Relaxed structures: YScCu2Te4

In YScCu2Te4, every Sc atom was replaced by In, Sb, Lu or Bi. Each began in the structure of YScCu2Te4, and the atoms and the lattice relaxed within its symmetry.

YScCu2Te4 (P2/m), relaxed in PBEsol (GPAW):
{"group": "P2/m", "cell": {"a": 6.729, "b": 4.219, "c": 7.324, "beta": 92.58}, "sites": [["Cu", "2m", 0.3679, 0, 0.352], ["Sc", "1f", 0, 0.5, 0.5], ["Te", "2m", 0.2476, 0, 0.6754], ["Te", "2n", 0.2649, 0.5, 0.1775], ["Y", "1a", 0, 0, 0]]}

YScCu2Te4 (P2/m), relaxed in AM05 (VASP):
{"group": "P2/m", "cell": {"a": 6.753, "b": 4.231, "c": 7.355, "beta": 92.79}, "sites": [["Cu", "2m", 0.3682, 0, 0.3535], ["Sc", "1f", 0, 0.5, 0.5], ["Te", "2m", 0.2477, 0, 0.6754], ["Te", "2n", 0.2624, 0.5, 0.1804], ["Y", "1a", 0, 0, 0]]}

YScCu2Te4 (P2/m), relaxed in N12 (VASP):
{"group": "P2/m", "cell": {"a": 6.705, "b": 4.215, "c": 7.339, "beta": 92.36}, "sites": [["Cu", "2m", 0.3632, 0, 0.3523], ["Sc", "1f", 0, 0.5, 0.5], ["Te", "2m", 0.2465, 0, 0.6746], ["Te", "2n", 0.2632, 0.5, 0.1764], ["Y", "1a", 0, 0, 0]]}

YInCu2Te4 (P2/m), relaxed in PBEsol (GPAW):
{"group": "P2/m", "cell": {"a": 6.98, "b": 4.286, "c": 7.191, "beta": 95.8}, "sites": [["Cu", "2m", 0.3899, 0, 0.3415], ["In", "1f", 0, 0.5, 0.5], ["Te", "2m", 0.2465, 0, 0.6717], ["Te", "2n", 0.2688, 0.5, 0.1724], ["Y", "1a", 0, 0, 0]]}

YInCu2Te4 (P2/m), relaxed in AM05 (VASP):
{"group": "P2/m", "cell": {"a": 7.005, "b": 4.298, "c": 7.244, "beta": 95.94}, "sites": [["Cu", "2m", 0.3908, 0, 0.343], ["In", "1f", 0, 0.5, 0.5], ["Te", "2m", 0.2463, 0, 0.6713], ["Te", "2n", 0.2654, 0.5, 0.1767], ["Y", "1a", 0, 0, 0]]}

YSbCu2Te4 (P2/m), relaxed in r2SCAN (VASP):
{"group": "P2/m", "cell": {"a": 7.042, "b": 4.368, "c": 7.469, "beta": 94.22}, "sites": [["Cu", "2m", 0.3848, 0, 0.3526], ["Sb", "1f", 0, 0.5, 0.5], ["Te", "2m", 0.2521, 0, 0.6814], ["Te", "2n", 0.2564, 0.5, 0.1865], ["Y", "1a", 0, 0, 0]]}

YSbCu2Te4 (P2/m), relaxed in PBEsol (GPAW):
{"group": "P2/m", "cell": {"a": 6.925, "b": 4.329, "c": 7.311, "beta": 94.71}, "sites": [["Cu", "2m", 0.378, 0, 0.3529], ["Sb", "1f", 0, 0.5, 0.5], ["Te", "2m", 0.2551, 0, 0.6853], ["Te", "2n", 0.2606, 0.5, 0.1841], ["Y", "1a", 0, 0, 0]]}

YSbCu2Te4 (P2/m), relaxed in AM05 (VASP):
{"group": "P2/m", "cell": {"a": 6.94, "b": 4.341, "c": 7.356, "beta": 94.79}, "sites": [["Cu", "2m", 0.3782, 0, 0.3539], ["Sb", "1f", 0, 0.5, 0.5], ["Te", "2m", 0.2546, 0, 0.6843], ["Te", "2n", 0.2586, 0.5, 0.1862], ["Y", "1a", 0, 0, 0]]}

YLuCu2Te4 (P2/m), relaxed in PBEsol (GPAW):
{"group": "P2/m", "cell": {"a": 6.762, "b": 4.251, "c": 7.336, "beta": 92.08}, "sites": [["Cu", "2m", 0.3554, 0, 0.3487], ["Lu", "1f", 0, 0.5, 0.5], ["Te", "2m", 0.2581, 0, 0.6802], ["Te", "2n", 0.2677, 0.5, 0.1696], ["Y", "1a", 0, 0, 0]]}

YLuCu2Te4 (P2/m), relaxed in AM05 (VASP):
{"group": "P2/m", "cell": {"a": 6.786, "b": 4.262, "c": 7.369, "beta": 92.3}, "sites": [["Cu", "2m", 0.3555, 0, 0.3505], ["Lu", "1f", 0, 0.5, 0.5], ["Te", "2m", 0.2579, 0, 0.6803], ["Te", "2n", 0.2655, 0.5, 0.1724], ["Y", "1a", 0, 0, 0]]}

YBiCu2Te4 (P2/m), relaxed in PBEsol (GPAW):
{"group": "P2/m", "cell": {"a": 6.979, "b": 4.347, "c": 7.29, "beta": 94.61}, "sites": [["Bi", "1f", 0, 0.5, 0.5], ["Cu", "2m", 0.3708, 0, 0.3534], ["Te", "2m", 0.2642, 0, 0.6913], ["Te", "2n", 0.2661, 0.5, 0.1754], ["Y", "1a", 0, 0, 0]]}

YBiCu2Te4 (P2/m), relaxed in AM05 (VASP):
{"group": "P2/m", "cell": {"a": 6.996, "b": 4.358, "c": 7.331, "beta": 94.72}, "sites": [["Bi", "1f", 0, 0.5, 0.5], ["Cu", "2m", 0.3709, 0, 0.3544], ["Te", "2m", 0.2637, 0, 0.6903], ["Te", "2n", 0.264, 0.5, 0.1775], ["Y", "1a", 0, 0, 0]]}

YBiCu2Te4 (P2/m), relaxed in N12 (VASP):
{"group": "P2/m", "cell": {"a": 6.916, "b": 4.357, "c": 7.325, "beta": 93.93}, "sites": [["Bi", "1f", 0, 0.5, 0.5], ["Cu", "2m", 0.3578, 0, 0.3518], ["Te", "2m", 0.2652, 0, 0.69], ["Te", "2n", 0.2666, 0.5, 0.1694], ["Y", "1a", 0, 0, 0]]}
